Relaxed structures from a DFT study of a single Mo adatom at a close-packed step, with Ru in every second site of its edge, of Mo(110)

They can include metastable forms and reference structures, such as a clean host or a free molecule. Learned potentials proposed many of the starting structures, and made any amorphous part.

A clean slab (Mo78Ru2), relaxed in r2SCAN+rVV10 with the first 40 atoms held:
80
Lattice="10.8887 0 0 0 11.7612 0 0 0 24.7" pbc="T T F"
Mo 0.907 3.36 2
Mo 3.63 3.36 2
Mo 6.352 3.36 2
Mo 9.074 3.36 2
Mo 1.815 0.84 2.485
Mo 4.537 0.84 2.485
Mo 7.259 0.84 2.485
Mo 9.981 0.84 2.485
Mo 0 10.081 2.97
Mo 2.722 10.081 2.97
Mo 5.444 10.081 2.97
Mo 8.166 10.081 2.97
Mo 0.907 7.561 3.455
Mo 3.63 7.561 3.455
Mo 6.352 7.561 3.455
Mo 9.074 7.561 3.455
Mo 1.815 5.04 3.94
Mo 4.537 5.04 3.94
Mo 7.259 5.04 3.94
Mo 9.981 5.04 3.94
Mo 0 2.52 4.425
Mo 2.722 2.52 4.425
Mo 5.444 2.52 4.425
Mo 8.166 2.52 4.425
Mo 0.907 0 4.91
Mo 3.63 0 4.91
Mo 6.352 0 4.91
Mo 9.074 0 4.91
Mo 1.815 9.241 5.395
Mo 4.537 9.241 5.395
Mo 7.259 9.241 5.395
Mo 9.981 9.241 5.395
Mo 0 6.721 5.88
Mo 2.722 6.721 5.88
Mo 5.444 6.721 5.88
Mo 8.166 6.721 5.88
Mo 0.907 4.2 6.365
Mo 3.63 4.2 6.365
Mo 6.352 4.2 6.365
Mo 9.074 4.2 6.365
Mo 1.802 1.659 6.881
Mo 4.516 1.66 6.891
Mo 7.246 1.659 6.881
Mo 9.961 1.66 6.891
Mo 2.695 10.905 7.36
Mo 5.418 10.905 7.358
Mo 8.139 10.905 7.36
Mo 10.862 10.905 7.358
Mo 0.884 8.391 7.83
Mo 3.607 8.393 7.826
Mo 6.328 8.391 7.83
Mo 9.052 8.393 7.826
Mo 1.805 5.875 8.314
Mo 4.516 5.87 8.32
Mo 7.249 5.875 8.314
Mo 9.961 5.87 8.32
Mo 2.692 3.343 8.81
Mo 8.136 3.343 8.81
Mo 5.44 3.359 8.777
Mo 10.885 3.359 8.777
Mo 0.912 0.831 9.327
Mo 3.628 0.785 9.345
Mo 6.356 0.831 9.327
Mo 9.073 0.785 9.345
Mo 1.844 10.07 9.686
Mo 4.553 10.077 9.689
Mo 7.288 10.07 9.686
Mo 9.998 10.077 9.689
Mo 2.726 7.553 10.177
Mo 5.433 7.555 10.161
Mo 8.17 7.553 10.177
Mo 10.878 7.555 10.161
Mo 0.943 5.024 10.611
Mo 6.387 5.024 10.611
Mo 3.606 5.085 10.632
Mo 9.05 5.085 10.632
Ru 4.502 2.626 10.926
Ru 9.946 2.626 10.926
Mo 1.818 2.583 11.055
Mo 7.262 2.583 11.055

A clean slab (Mo78Ru2), relaxed in PBEsol with the first 40 atoms held:
80
Lattice="10.8412 0 0 0 11.7099 0 0 0 24.5923" pbc="T T F"
Mo 0.903 3.346 1.991
Mo 3.614 3.346 1.991
Mo 6.324 3.346 1.991
Mo 9.034 3.346 1.991
Mo 1.807 0.836 2.474
Mo 4.517 0.836 2.474
Mo 7.228 0.836 2.474
Mo 9.938 0.836 2.474
Mo 0 10.037 2.957
Mo 2.71 10.037 2.957
Mo 5.421 10.037 2.957
Mo 8.131 10.037 2.957
Mo 0.903 7.528 3.44
Mo 3.614 7.528 3.44
Mo 6.324 7.528 3.44
Mo 9.034 7.528 3.44
Mo 1.807 5.018 3.923
Mo 4.517 5.018 3.923
Mo 7.228 5.018 3.923
Mo 9.938 5.018 3.923
Mo 0 2.509 4.406
Mo 2.71 2.509 4.406
Mo 5.421 2.509 4.406
Mo 8.131 2.509 4.406
Mo 0.903 0 4.889
Mo 3.614 0 4.889
Mo 6.324 0 4.889
Mo 9.034 0 4.889
Mo 1.807 9.201 5.372
Mo 4.517 9.201 5.372
Mo 7.228 9.201 5.372
Mo 9.938 9.201 5.372
Mo 0 6.691 5.855
Mo 2.71 6.691 5.855
Mo 5.421 6.691 5.855
Mo 8.131 6.691 5.855
Mo 0.903 4.182 6.337
Mo 3.614 4.182 6.337
Mo 6.324 4.182 6.337
Mo 9.034 4.182 6.337
Mo 1.793 1.653 6.848
Mo 7.213 1.653 6.848
Mo 4.495 1.653 6.86
Mo 9.916 1.653 6.86
Mo 2.683 10.861 7.324
Mo 5.395 10.861 7.324
Mo 8.104 10.861 7.324
Mo 10.815 10.861 7.324
Mo 0.881 8.356 7.792
Mo 3.593 8.358 7.791
Mo 6.301 8.356 7.792
Mo 9.013 8.358 7.791
Mo 4.498 5.845 8.28
Mo 9.919 5.845 8.28
Mo 1.798 5.85 8.273
Mo 7.219 5.85 8.273
Mo 5.42 3.342 8.731
Mo 10.84 3.342 8.731
Mo 2.684 3.326 8.767
Mo 8.105 3.326 8.767
Mo 0.904 0.826 9.285
Mo 3.606 0.776 9.3
Mo 6.325 0.826 9.285
Mo 9.027 0.776 9.3
Mo 1.833 10.021 9.639
Mo 4.532 10.03 9.642
Mo 7.254 10.021 9.639
Mo 9.952 10.03 9.642
Mo 2.714 7.522 10.126
Mo 5.411 7.521 10.111
Mo 8.134 7.522 10.126
Mo 10.831 7.521 10.111
Mo 0.936 5.002 10.559
Mo 6.357 5.002 10.559
Mo 3.593 5.067 10.581
Mo 9.014 5.067 10.581
Ru 4.481 2.616 10.874
Ru 9.901 2.616 10.874
Mo 1.809 2.574 10.998
Mo 7.23 2.574 10.998

A clean slab (Mo78Ru2), relaxed in RPBE with the first 40 atoms held:
80
Lattice="10.9981 0 0 0 11.8794 0 0 0 24.9482" pbc="T T F"
Mo 0.916 3.394 2.02
Mo 3.666 3.394 2.02
Mo 6.415 3.394 2.02
Mo 9.165 3.394 2.02
Mo 1.833 0.849 2.51
Mo 4.583 0.849 2.51
Mo 7.332 0.849 2.51
Mo 10.082 0.849 2.51
Mo 0 10.182 3
Mo 2.75 10.182 3
Mo 5.499 10.182 3
Mo 8.249 10.182 3
Mo 0.916 7.637 3.49
Mo 3.666 7.637 3.49
Mo 6.415 7.637 3.49
Mo 9.165 7.637 3.49
Mo 1.833 5.091 3.98
Mo 4.583 5.091 3.98
Mo 7.332 5.091 3.98
Mo 10.082 5.091 3.98
Mo 0 2.546 4.47
Mo 2.75 2.546 4.47
Mo 5.499 2.546 4.47
Mo 8.249 2.546 4.47
Mo 0.916 0 4.959
Mo 3.666 0 4.959
Mo 6.415 0 4.959
Mo 9.165 0 4.959
Mo 1.833 9.334 5.449
Mo 4.583 9.334 5.449
Mo 7.332 9.334 5.449
Mo 10.082 9.334 5.449
Mo 0 6.788 5.939
Mo 2.75 6.788 5.939
Mo 5.499 6.788 5.939
Mo 8.249 6.788 5.939
Mo 0.916 4.243 6.429
Mo 3.666 4.243 6.429
Mo 6.415 4.243 6.429
Mo 9.165 4.243 6.429
Mo 1.817 1.676 6.95
Mo 4.559 1.677 6.962
Mo 7.316 1.676 6.95
Mo 10.058 1.677 6.962
Mo 2.718 11.016 7.432
Mo 5.469 11.016 7.431
Mo 8.217 11.016 7.432
Mo 10.968 11.016 7.431
Mo 0.892 8.476 7.909
Mo 3.643 8.478 7.906
Mo 6.391 8.476 7.909
Mo 9.142 8.478 7.906
Mo 1.824 5.934 8.398
Mo 4.563 5.929 8.405
Mo 7.323 5.934 8.398
Mo 10.062 5.929 8.405
Mo 2.723 3.376 8.901
Mo 5.497 3.393 8.866
Mo 8.222 3.376 8.901
Mo 10.997 3.393 8.866
Mo 0.922 0.841 9.418
Mo 3.664 0.792 9.434
Mo 6.421 0.841 9.418
Mo 9.163 0.792 9.434
Mo 1.86 10.172 9.774
Mo 4.596 10.182 9.776
Mo 7.359 10.172 9.774
Mo 10.095 10.182 9.776
Mo 2.755 7.632 10.271
Mo 5.491 7.633 10.254
Mo 8.255 7.632 10.271
Mo 10.99 7.633 10.254
Mo 0.958 5.077 10.712
Mo 3.647 5.143 10.731
Mo 6.457 5.077 10.712
Mo 9.146 5.143 10.731
Ru 4.551 2.648 11.043
Ru 10.05 2.648 11.043
Mo 1.842 2.612 11.157
Mo 7.341 2.612 11.157
